Relaxed structures: P63mc BeO(10-10) on Fm-3m SrSe(100)

5 cells of BeO(10-10) on 3 of SrSe(100), with [0001] along [011]; the film is strained by +1.2% and −1.4% in the plane and +0.2% along its normal. The learned potential PET-MAD placed the film on the substrate, for up to three pairs of terminations. DFT then relaxed up to 6 Å on each side of the interface, with the rest of the substrate held and the rest of the film rigid, and the same atoms of each slab alone.

The interface (70 Be, 70 O, 18 Se and 18 Sr atoms), relaxed in r2SCAN+rVV10:
176
Lattice="4.4203 0 0 0 13.2608 0 0 0 46.08" pbc="T T F"
Se 0.001 0.004 6.701
Se 0.001 4.425 6.701
Se 0.001 8.845 6.701
Sr 2.212 2.214 6.783
Sr 2.212 6.634 6.783
Sr 2.212 11.054 6.783
Sr 0.005 0.005 9.82
Se 2.211 2.214 9.846
Sr 0.005 4.425 9.82
Se 2.211 6.634 9.846
Sr 0.005 8.845 9.82
Se 2.211 11.054 9.846
Se 0 0 12.957
Sr 2.21 2.21 12.957
Se 0 4.42 12.957
Sr 2.21 6.63 12.957
Se 0 8.841 12.957
Sr 2.21 11.051 12.957
Sr 0 0 16.082
Se 2.21 2.21 16.082
Sr 0 4.42 16.082
Se 2.21 6.63 16.082
Sr 0 8.841 16.082
Se 2.21 11.051 16.082
Se 4.418 0.005 19.191
Sr 2.206 2.232 19.21
Se 4.418 4.42 19.229
Sr 2.206 6.608 19.205
Se 4.418 8.836 19.185
Sr 2.206 11.053 19.169
Se 2.227 2.216 22.348
Se 2.227 6.628 22.34
Sr 4.409 8.862 22.268
Se 2.227 11.05 22.281
Sr 4.408 13.236 22.283
Sr 4.401 4.426 22.424
O 0.271 0.473 24.713
O 0.258 3.15 24.718
Be 1.817 3.08 24.738
O 0.257 5.759 24.716
Be 1.817 5.828 24.727
O 0.272 8.437 24.71
O 0.252 11.088 24.736
Be 1.809 11.084 24.676
Be 1.791 0.5 24.937
Be 1.789 8.414 24.946
Be 4.119 1.824 25.393
O 2.449 4.454 25.358
Be 4.126 4.455 25.44
Be 4.119 7.084 25.392
O 2.448 9.755 25.421
Be 4.121 9.783 25.417
O 2.449 12.416 25.416
Be 4.122 12.39 25.422
O 2.452 1.804 25.49
O 2.452 7.106 25.484
O 0.238 1.804 27.016
Be 1.889 1.815 27.049
O 0.236 4.455 27.021
Be 1.889 4.455 26.99
O 0.238 7.106 27.015
Be 1.889 7.094 27.047
O 0.237 9.756 27.02
Be 1.889 9.771 27.024
O 0.237 12.415 27.021
Be 1.888 12.402 27.022
O 2.444 0.473 27.793
Be 4.113 0.48 27.782
O 2.446 3.14 27.788
Be 4.114 3.129 27.783
O 2.446 5.771 27.788
Be 4.115 5.781 27.782
O 2.443 8.437 27.792
Be 4.113 8.43 27.781
O 2.447 11.086 27.787
Be 4.117 11.085 27.783
O 0.235 0.476 29.338
Be 1.897 0.478 29.342
O 0.235 3.128 29.338
Be 1.897 3.13 29.342
O 0.235 5.78 29.338
Be 1.897 5.783 29.342
O 0.235 8.432 29.338
Be 1.897 8.435 29.342
O 0.235 11.085 29.338
Be 1.897 11.087 29.342
O 2.445 1.802 30.126
Be 4.107 1.804 30.121
O 2.445 4.455 30.126
Be 4.107 4.456 30.121
O 2.445 7.107 30.126
Be 4.107 7.108 30.121
O 2.445 9.759 30.126
Be 4.107 9.761 30.121
O 2.445 12.411 30.126
Be 4.107 12.413 30.121
O 0.235 1.802 31.671
Be 1.897 1.804 31.676
O 0.235 4.454 31.671
Be 1.897 4.456 31.676
O 0.235 7.106 31.671
Be 1.897 7.109 31.676
O 0.235 9.759 31.671
Be 1.897 9.761 31.676
O 0.235 12.411 31.671
Be 1.897 12.413 31.676
O 2.445 0.476 32.459
Be 4.107 0.478 32.454
O 2.445 3.128 32.459
Be 4.107 3.13 32.454
O 2.445 5.781 32.459
Be 4.107 5.782 32.454
O 2.445 8.433 32.459
Be 4.107 8.434 32.454
O 2.445 11.085 32.459
Be 4.107 11.087 32.454
O 0.235 0.476 34.005
Be 1.897 0.478 34.009
O 0.235 3.128 34.005
Be 1.897 3.13 34.009
O 0.235 5.78 34.005
Be 1.897 5.783 34.009
O 0.235 8.432 34.005
Be 1.897 8.435 34.009
O 0.235 11.085 34.005
Be 1.897 11.087 34.009
O 2.445 1.802 34.792
Be 4.107 1.804 34.788
O 2.445 4.455 34.792
Be 4.107 4.456 34.788
O 2.445 7.107 34.792
Be 4.107 7.108 34.788
O 2.445 9.759 34.792
Be 4.107 9.761 34.788
O 2.445 12.411 34.792
Be 4.107 12.413 34.788
O 0.238 1.803 36.339
Be 1.908 1.805 36.35
O 0.238 4.455 36.339
Be 1.908 4.457 36.35
O 0.238 7.107 36.339
Be 1.908 7.109 36.35
O 0.238 9.76 36.339
Be 1.908 9.761 36.35
O 0.238 12.412 36.339
Be 1.908 12.413 36.35
O 2.452 0.478 37.109
Be 4.092 0.478 37.073
O 2.452 3.131 37.109
Be 4.092 3.13 37.073
O 2.452 5.783 37.109
Be 4.092 5.782 37.073
O 2.452 8.435 37.109
Be 4.092 8.434 37.073
O 2.452 11.087 37.109
Be 4.092 11.086 37.073
O 0.24 0.479 38.698
O 0.24 3.131 38.698
O 0.24 5.783 38.698
O 0.24 8.435 38.698
O 0.24 11.087 38.698
Be 1.911 0.478 38.764
Be 1.911 3.131 38.764
Be 1.911 5.783 38.764
Be 1.911 8.435 38.764
Be 1.911 11.087 38.764
Be 3.958 1.805 39.177
Be 3.958 4.457 39.177
Be 3.958 7.11 39.177
Be 3.958 9.762 39.177
Be 3.958 12.414 39.177
O 2.475 1.804 39.403
O 2.475 4.456 39.403
O 2.475 7.108 39.403
O 2.475 9.76 39.403
O 2.475 12.412 39.403

The strained slab of P63mc BeO(10-10) alone (70 Be and 70 O atoms), relaxed in r2SCAN+rVV10:
140
Lattice="4.4203 0 0 0 13.2608 0 0 0 28" pbc="T T F"
O 0.263 0.477 6.653
O 0.263 3.13 6.653
O 0.263 5.782 6.653
O 0.263 8.434 6.653
O 0.263 11.086 6.653
Be 1.746 0.478 6.87
Be 1.746 3.13 6.87
Be 1.746 5.782 6.87
Be 1.746 8.434 6.87
Be 1.746 11.086 6.87
Be 4.118 1.804 7.285
Be 4.118 4.456 7.285
Be 4.118 7.108 7.285
Be 4.118 9.76 7.285
Be 4.118 12.412 7.285
O 2.443 1.804 7.354
O 2.443 4.456 7.354
O 2.443 7.108 7.354
O 2.443 9.76 7.354
O 2.443 12.412 7.354
O 0.239 1.803 8.953
Be 1.88 1.804 8.983
O 0.239 4.455 8.953
Be 1.88 4.456 8.984
O 0.239 7.108 8.953
Be 1.88 7.108 8.984
O 0.238 9.76 8.953
Be 1.88 9.76 8.983
O 0.239 12.412 8.953
Be 1.88 12.412 8.984
O 2.445 0.478 9.722
Be 4.119 0.477 9.71
O 2.445 3.13 9.722
Be 4.119 3.129 9.71
O 2.445 5.782 9.722
Be 4.119 5.781 9.71
O 2.445 8.434 9.722
Be 4.119 8.434 9.71
O 2.445 11.086 9.722
Be 4.119 11.086 9.71
O 0.233 0.476 11.273
Be 1.895 0.478 11.277
O 0.233 3.128 11.273
Be 1.895 3.131 11.277
O 0.233 5.78 11.273
Be 1.895 5.783 11.277
O 0.233 8.433 11.273
Be 1.895 8.435 11.277
O 0.233 11.085 11.273
Be 1.895 11.087 11.277
O 2.443 1.803 12.061
Be 4.105 1.804 12.056
O 2.443 4.455 12.061
Be 4.105 4.456 12.056
O 2.443 7.107 12.061
Be 4.105 7.109 12.056
O 2.443 9.759 12.061
Be 4.105 9.761 12.056
O 2.443 12.411 12.061
Be 4.105 12.413 12.056
O 0.233 1.802 13.606
Be 1.895 1.805 13.611
O 0.233 4.455 13.606
Be 1.895 4.457 13.611
O 0.233 7.107 13.606
Be 1.895 7.109 13.611
O 0.233 9.759 13.606
Be 1.895 9.761 13.611
O 0.233 12.411 13.606
Be 1.895 12.413 13.611
O 2.443 0.477 14.394
Be 4.105 0.478 14.389
O 2.443 3.129 14.394
Be 4.105 3.13 14.389
O 2.443 5.781 14.394
Be 4.105 5.783 14.389
O 2.443 8.433 14.394
Be 4.105 8.435 14.389
O 2.443 11.085 14.394
Be 4.105 11.087 14.389
O 0.233 0.476 15.939
Be 1.895 0.478 15.944
O 0.233 3.128 15.939
Be 1.895 3.131 15.944
O 0.233 5.78 15.939
Be 1.895 5.783 15.944
O 0.233 8.433 15.939
Be 1.895 8.435 15.944
O 0.233 11.085 15.939
Be 1.895 11.087 15.944
O 2.443 1.803 16.727
Be 4.105 1.804 16.722
O 2.443 4.455 16.727
Be 4.105 4.456 16.722
O 2.443 7.107 16.727
Be 4.105 7.109 16.722
O 2.443 9.759 16.727
Be 4.105 9.761 16.722
O 2.443 12.411 16.727
Be 4.105 12.413 16.722
O 0.236 1.803 18.274
Be 1.906 1.805 18.285
O 0.236 4.455 18.274
Be 1.906 4.457 18.285
O 0.236 7.108 18.274
Be 1.906 7.109 18.285
O 0.236 9.76 18.274
Be 1.906 9.761 18.285
O 0.236 12.412 18.274
Be 1.906 12.413 18.285
O 2.45 0.479 19.044
Be 4.09 0.478 19.008
O 2.45 3.131 19.044
Be 4.09 3.13 19.008
O 2.45 5.783 19.044
Be 4.09 5.782 19.008
O 2.45 8.435 19.044
Be 4.09 8.434 19.008
O 2.45 11.087 19.044
Be 4.09 11.086 19.008
O 0.238 0.479 20.633
O 0.238 3.131 20.633
O 0.238 5.783 20.633
O 0.238 8.435 20.633
O 0.238 11.088 20.633
Be 1.909 0.478 20.698
Be 1.909 3.131 20.698
Be 1.909 5.783 20.698
Be 1.909 8.435 20.698
Be 1.909 11.087 20.698
Be 3.956 1.805 21.112
Be 3.956 4.458 21.112
Be 3.956 7.11 21.112
Be 3.956 9.762 21.112
Be 3.956 12.414 21.112
O 2.473 1.804 21.338
O 2.473 4.456 21.338
O 2.473 7.108 21.338
O 2.473 9.76 21.338
O 2.473 12.412 21.338
